Relaxed surfaces of CaHo2Te2Se2 (P2/m)

Miller indices refer to the conventional cell with roughly a = 7.3 Å, b = 4.2 Å, c = 7.5 Å, beta = 110.6°. A slab's termination, or an adsorbate's site, needn't be the most stable one. Unless it was free, the lattice is the bulk crystal's, which may come from another functional.

A (111) slab (4 Ca, 8 Ho, 8 Se and 8 Te atoms), relaxed in r2SCAN+rVV10:
28
Lattice="8.3568 0 0 -0.3251 8.5604 0 0 0 24.3241" pbc="T T F"
Te 3.963 8.41 7.032
Te 8.177 4.272 7.523
Ca 2.154 2.01 7.805
Se -0.167 8.318 7.822
Se 3.969 4.443 7.898
Ho 1.922 6.436 7.894
Ho 6.045 6.47 7.908
Te 6.074 2.083 10.631
Ho 8.185 4.241 10.647
Ca 0.016 0 10.685
Se 1.918 2.3 10.735
Ho 4.009 4.264 10.668
Se 6.106 6.258 10.664
Te 1.948 6.442 10.839
Te 4.019 0.025 13.485
Se 4.049 4.166 13.589
Ca 5.951 6.467 13.639
Se 8.218 0.209 13.66
Ho 1.958 2.202 13.656
Ho 6.139 2.226 13.678
Te -0.107 4.383 13.693
Ho 4.045 0.03 16.431
Se 1.998 2.024 16.426
Ho 7.954 8.557 16.416
Ca 3.813 4.457 16.519
Se 5.809 6.709 16.502
Te 6.147 2.195 16.802
Te 1.679 6.617 17.292

A (001) slab (4 Ca, 8 Ho, 8 Se and 8 Te atoms), relaxed in r2SCAN+rVV10:
28
Lattice="7.2514 0 0 0 8.3074 0 0 0 29.2754" pbc="T T F"
Ca 0.053 0 8.139
Te 4.589 0 9.246
Te 4.643 4.154 9.271
Se 1.076 2.038 9.631
Se 1.076 6.269 9.631
Ho 5.867 2.125 11.117
Ho 2.287 4.154 11.088
Ho 5.867 6.182 11.117
Ho 2.226 0 11.267
Se 3.494 2.086 12.735
Se 3.494 6.221 12.735
Te 7.137 4.154 12.936
Te 7.044 0 12.964
Ca 4.523 4.154 14.622
Ca 4.472 0 14.654
Te 1.858 0 16.34
Te 1.951 4.154 16.311
Se 5.501 2.068 16.541
Se 5.501 6.24 16.541
Ho 6.769 4.154 18.009
Ho 6.708 0 18.188
Ho 3.128 2.028 18.159
Ho 3.128 6.279 18.159
Se 0.668 2.115 19.644
Se 0.668 6.192 19.644
Te 4.352 0 20.004
Te 4.406 4.154 20.03
Ca 1.691 4.154 21.136

A (10-1) slab (6 Ca, 12 Ho, 12 Se and 12 Te atoms), relaxed in r2SCAN+rVV10:
42
Lattice="4.1537 0 0 0 16.5863 0 0 0 33.7307" pbc="T T F"
Te 0 4.287 7.602
Te 0 16.556 7.789
Ho 2.077 2.177 7.903
Se 2.077 10.497 10.393
Ca 0 4.38 10.626
Ho 0 0.169 10.72
Se 2.077 2.172 10.707
Se 2.077 6.647 10.855
Ho 0 8.638 10.902
Ca 0 12.581 10.897
Se 2.077 14.711 10.975
Te 0 0.417 13.772
Te 0 4.352 13.787
Ho 2.077 6.519 13.757
Te 0 8.764 13.777
Ho 2.077 14.829 13.852
Te 0 12.609 13.955
Se 2.077 6.577 16.623
Se 2.077 14.844 16.745
Ho 0 4.565 16.798
Ca 0 0.428 16.865
Ca 0 8.721 16.865
Ho 0 12.878 16.933
Se 2.077 2.599 16.986
Se 2.077 10.865 17.108
Te 0 4.833 19.776
Ho 2.077 2.613 19.879
Te 0 13.091 19.944
Te 0 0.439 19.958
Te 0 8.678 19.954
Ho 2.077 10.923 19.974
Se 2.077 2.731 22.755
Ca 0 4.861 22.833
Ho 0 8.805 22.828
Se 2.077 10.795 22.876
Ho 0 0.687 23.01
Se 2.077 15.27 23.023
Ca 0 13.062 23.104
Se 2.077 6.945 23.337
Ho 2.077 15.265 25.828
Te 0 0.886 25.942
Te 0 13.156 26.129

A (110) slab (8 Ca, 16 Ho, 16 Se and 16 Te atoms), relaxed in r2SCAN+rVV10:
56
Lattice="8.3568 0 0 3.5775 14.2017 0 0 0 29.4866" pbc="T T F"
Te 3.662 11.247 7.277
Te 6.166 2.355 7.9
Ca 8.252 0.104 8.039
Se 7.956 9.454 8.617
Se 1.934 2.059 8.728
Ho 5.875 11.087 9.361
Ho 8.202 3.787 9.532
Ho 9.981 11.03 9.486
Ho 4.09 3.692 9.564
Te 1.998 5.858 10.067
Te 7.965 13.132 10.118
Se 6.125 5.544 10.354
Se 3.764 12.893 10.536
Ca 7.981 7.785 10.962
Ca 2.096 0.714 11.295
Te 5.725 9.709 12.005
Se 9.978 9.922 12.073
Te 8.147 2.56 12.213
Se 4.017 2.793 12.185
Ho 1.911 4.642 12.946
Ho 7.881 11.709 12.935
Ho 6.108 4.619 12.984
Ho 3.704 11.704 12.993
Se 8.191 6.394 13.783
Te 4.015 6.609 13.825
Se 5.827 13.464 13.853
Te 9.964 13.704 13.855
Ca 10.08 8.495 14.667
Ca 4.145 1.385 14.82
Te 7.839 10.377 15.631
Se 3.619 10.618 15.633
Te 1.854 3.271 15.662
Se 6.035 3.486 15.704
Ho 3.958 5.238 16.541
Ho 8.118 5.261 16.503
Ho 5.742 12.377 16.493
Ho 9.922 12.373 16.552
Se 1.852 7.087 17.302
Te 6.078 7.32 17.274
Se 7.825 14.16 17.414
Te 0.143 0.171 17.482
Ca 3.772 9.166 18.192
Ca 6.244 2.095 18.525
Se 5.683 11.188 18.951
Se 8.101 4.336 19.133
Te 3.871 4.022 19.42
Te 9.838 10.95 19.369
Ho 1.778 6.188 19.922
Ho 6.024 6.093 19.954
Ho 7.822 13.052 20.001
Ho 3.571 12.995 20.126
Se 3.934 7.821 20.759
Se 6.269 0.426 20.87
Ca 5.973 9.776 21.448
Te 8.059 7.525 21.587
Te 5.784 12.835 22.21
